Relaxed structures from a DFT study of the aqueous cleavage of the Si-N bond of Si(NHSiH3)(NH2)2-NHSiH3 (a cluster model of silicon nitride) by water (helped by H3PO4); 3 further explicit waters

They can include metastable forms and fragments. Learned potentials proposed many of the starting structures.

The reactants' complex (23 H, 4 N, 8 O, 1 P and 3 Si atoms, singlet), relaxed in B3LYP-D4 in a continuum of water:
39
pbc="F F F"
N 0.272 0.48 -1.96
Si 1.537 -0.519 -1.08
N 2.765 -0.667 -2.236
N 2.047 0.374 0.271
Si 3.055 1.783 0.322
N 0.743 -1.951 -0.62
Si 0.827 -3.525 -1.335
O -2.998 2.05 3.175
O -3.637 0.261 1.318
P -2.429 -0.177 0.374
O -1.63 1.045 -0.032
O -1.499 -1.129 1.27
O -2.995 -1.025 -0.723
O 0.303 0.075 2.795
O -1.758 -1.151 -3.151
O -0.596 2.488 1.954
H -0.86 -0.662 1.889
H -0.434 0.829 -1.261
H 2.564 -0.785 -3.227
H 3.67 -1.063 -1.991
H 1.64 0.095 1.169
H 2.755 2.528 1.568
H 4.505 1.454 0.309
H 2.781 2.644 -0.857
H 0.007 -1.844 0.089
H 0.157 -4.477 -0.417
H 2.239 -3.933 -1.539
H 0.15 -3.599 -2.659
H -3.599 2.811 3.166
H -2.138 2.39 2.83
H -3.406 0.942 2.021
H -0.295 -0.088 -2.626
H 0.653 1.291 -2.458
H 0.089 1.029 2.65
H 0.228 -0.074 3.75
H -1.477 -2.069 -3.285
H -2.215 -1.148 -2.27
H -0.097 3.272 1.679
H -0.926 2.043 1.125

The products' complex (23 H, 4 N, 8 O, 1 P and 3 Si atoms, singlet), relaxed in B3LYP-D4 in a continuum of water:
39
pbc="F F F"
N 3.335 0.425 -0.889
Si 1.788 0.147 0.289
N 0.268 -0.028 1.506
N 1.665 -1.524 -0.217
Si 1.117 -2.943 0.638
N -0.625 -0.951 -2.087
Si -0.182 0.276 -3.364
O 1.003 1.281 -0.613
O -2.156 -0.012 -0.116
P -2.571 1.475 -0.091
O -1.323 2.364 -0.008
O -3.389 1.684 1.314
O -3.552 1.858 -1.163
O -0.23 2.752 2.408
O -3.037 -1.786 1.72
O 2.809 0.578 1.536
H 3.649 1.399 -0.833
H 4.142 -0.156 -0.643
H -0.617 -0.21 0.996
H 0.357 -0.726 2.25
H -3.838 -1.41 2.114
H 1.739 -4.122 -0.005
H 1.491 -2.894 2.075
H -0.362 -3.062 0.569
H -1.303 -0.564 -1.344
H -0.736 1.573 -2.952
H -0.82 -0.213 -4.604
H 1.287 0.27 -3.479
H 2.35 -1.79 -0.927
H 0.11 1.656 -0.357
H 3.123 0.249 -1.876
H 0.114 0.873 1.993
H -2.844 1.496 2.096
H 0.208 -1.258 -1.54
H -1.053 -1.798 -2.481
H -0.704 2.716 1.533
H -0.925 2.898 3.066
H -2.752 -1.115 1.048
H 2.464 0.591 2.439

An intermediate (23 H, 4 N, 8 O, 1 P and 3 Si atoms, singlet), relaxed in B3LYP-D4 in a continuum of water:
39
pbc="F F F"
N 1.27 1.479 -0.526
Si 1.544 0.132 0.91
N 1.781 -1.171 2.399
N 3.264 0.204 0.729
Si 4.343 1.074 -0.313
N 0.611 -1.046 -0.003
Si 1.271 -2.434 -0.81
O 0.716 1.069 1.989
O -3.48 2.454 -0.316
P -2.292 1.551 0.231
O -1.497 0.942 -0.908
O -1.481 2.384 1.186
O -3.085 0.393 0.994
O -4.872 1.195 -2.183
O -1.608 -1.706 1.651
O -2.866 -0.63 -2.59
H 1.545 2.433 -0.272
H 0.256 1.505 -0.747
H 2.26 -0.746 3.2
H 0.867 -1.479 2.744
H -2.527 -0.408 1.238
H 4.039 0.826 -1.747
H 4.266 2.545 -0.108
H 5.718 0.611 -0.014
H -0.12 -0.586 -0.561
H 0.159 -3.313 -1.247
H 2.141 -3.166 0.143
H 2.087 -2.092 -2.006
H 3.787 -0.384 1.377
H -3.025 -1.477 -2.148
H 1.728 1.254 -1.414
H 2.304 -2.019 2.161
H -0.044 1.632 1.683
H -4.048 1.998 -1.013
H -2.302 -0.108 -1.956
H -0.798 -1.592 1.092
H -2.002 -2.543 1.363
H -4.247 0.452 -2.386
H -5.665 0.771 -1.821

An intermediate (23 H, 4 N, 8 O, 1 P and 3 Si atoms, singlet), relaxed in B3LYP-D4 in a continuum of water:
39
pbc="F F F"
N -1.38 -0.417 3.073
Si -0.775 0.285 1.306
N -1.856 -0.84 0.51
N -1.162 1.892 1.797
Si -0.98 3.362 0.898
N 0.837 -0.284 1.574
Si 2.037 0.437 2.571
O -1.671 0.099 -2.477
O -0.528 -2.926 -0.584
P 0.671 -2.565 -1.566
O 0.156 -1.861 -2.797
O 1.132 -4.022 -2.068
O 1.787 -1.895 -0.811
O 1.549 0.171 -3.992
O 2.092 0.741 -1.321
O -0.329 0.994 -0.42
H 1.599 -4.542 -1.392
H -2.367 -0.231 3.283
H -2.585 -1.273 1.076
H -2.286 -0.528 -0.361
H -1.535 2.026 2.735
H -1.855 3.447 -0.299
H 0.416 3.624 0.468
H -1.382 4.455 1.823
H 1.209 -0.875 0.82
H 3.158 -0.519 2.757
H 1.444 0.765 3.895
H 2.613 1.701 2.033
H -1.044 -0.648 -2.67
H -1.653 0.669 -3.261
H -0.996 -2.131 -0.145
H -1.249 -1.432 3.125
H -0.839 -0.023 3.849
H 1.047 -0.595 -3.616
H 0.879 0.714 -4.435
H 2.118 -0.231 -1.129
H 1.966 0.758 -2.297
H -0.881 0.747 -1.226
H 0.642 0.954 -0.728

An intermediate (23 H, 4 N, 8 O, 1 P and 3 Si atoms, singlet), relaxed in B3LYP-D4 in a continuum of water:
39
pbc="F F F"
N -1.155 -0.421 2.491
Si -0.598 0.548 0.876
N -1.702 -0.602 -0.075
N -1.263 2.019 1.435
Si -1.306 3.555 0.623
N 1.024 0.024 1.052
Si 2.153 0.15 2.345
O -1.361 0.499 -2.895
O -0.01 -2.455 -1.035
P 1.056 -2 -2.041
O 0.433 -1.367 -3.279
O 1.85 -3.348 -2.524
O 2.16 -1.164 -1.405
O -0.118 -3.048 1.621
O 2.199 1.448 -1.651
O -0.225 1.351 -0.775
H 1.263 -3.989 -2.959
H -0.688 -0.076 3.336
H -2.42 -1.08 0.478
H -2.197 -0.146 -0.851
H -1.663 2.031 2.373
H 0.042 4.061 0.264
H -1.917 4.505 1.589
H -2.142 3.543 -0.603
H 1.454 -0.331 0.184
H 2.858 -1.139 2.571
H 1.421 0.526 3.581
H 3.193 1.183 2.092
H -0.685 -0.224 -3.107
H -1.352 1.113 -3.644
H -1.093 -1.364 -0.52
H -2.161 -0.387 2.692
H -0.886 -1.417 2.384
H -0.652 -3.854 1.682
H 0.01 -2.901 0.649
H 2.187 1.739 -2.576
H 2.27 0.447 -1.68
H -0.725 1.102 -1.635
H 0.748 1.469 -1.063

An intermediate (23 H, 4 N, 8 O, 1 P and 3 Si atoms, singlet), relaxed in B3LYP-D4 in a continuum of water:
39
pbc="F F F"
N -0.405 2.135 1.163
Si -0.82 0.488 0.18
N 0.291 1.119 -1.156
N -2.473 0.91 0.044
Si -3.776 0.35 -0.965
N -0.993 -1.187 -0.788
Si -1.64 -2.594 0.154
O -0.115 -0.421 1.365
O 2.76 0.245 -0.525
P 2.738 -1.296 -0.552
O 4.078 -1.93 -0.819
O 2.332 -1.773 0.959
O 1.601 -1.786 -1.464
O 2.502 1.797 1.608
O 0.695 -0.471 -3.619
O 1.075 0.551 3.545
H -0.71 2.991 0.687
H 0.613 2.229 1.334
H 0.252 2.135 -1.281
H 1.308 0.865 -0.923
H 0.002 -1.459 -1.052
H -4.165 -1.046 -0.638
H -3.381 0.363 -2.397
H -4.927 1.252 -0.743
H -1.463 -1.098 -1.697
H -2.541 -2.11 1.215
H -2.379 -3.437 -0.81
H -0.482 -3.321 0.702
H -2.752 1.729 0.585
H 0.225 -0.037 2.221
H -0.851 2.152 2.088
H 0.142 0.702 -2.092
H 1.452 -1.414 1.202
H 2.694 1.191 0.834
H 3.258 2.397 1.681
H 1.405 -0.044 -4.119
H 1.154 -0.99 -2.904
H 1.533 -0.182 3.985
H 1.762 0.998 2.991

An intermediate (23 H, 4 N, 8 O, 1 P and 3 Si atoms, singlet), relaxed in B3LYP-D4 in a continuum of water:
39
pbc="F F F"
N -1.243 2.471 0.212
Si -1.02 0.587 -0.348
N -0.182 1.123 -1.774
N -2.737 0.31 -0.359
Si -3.768 0.063 -1.723
N -0.668 -1.318 -0.892
Si -1.563 -2.574 0.05
O -0.212 0.358 1.072
O 1.087 -1.801 1.615
P 2.377 -2.266 0.975
O 2.671 -3.729 1.012
O 2.361 -1.813 -0.573
O 3.613 -1.487 1.623
O 3.371 1.132 1.527
O 2.52 0.805 -1.088
O 1.068 2.027 2.779
H -1.815 3.015 -0.441
H -0.35 2.964 0.313
H -0.306 2.085 -2.086
H 0.3 -0.49 1.259
H 0.346 -1.504 -0.859
H -3.016 -0.728 -2.728
H -4.204 1.329 -2.376
H -4.989 -0.674 -1.313
H -0.915 -1.433 -1.882
H -1.835 -2.102 1.416
H -2.822 -2.817 -0.686
H -0.746 -3.805 0.052
H -3.226 0.69 0.456
H 0.514 1.442 2.204
H -1.705 2.534 1.125
H -0.149 0.517 -2.593
H 2.467 -0.832 -0.745
H 3.07 1.166 0.591
H 3.505 -0.482 1.654
H 3.084 1.056 -1.836
H 1.583 1.011 -1.363
H 0.93 1.699 3.68
H 2.604 1.469 2.049
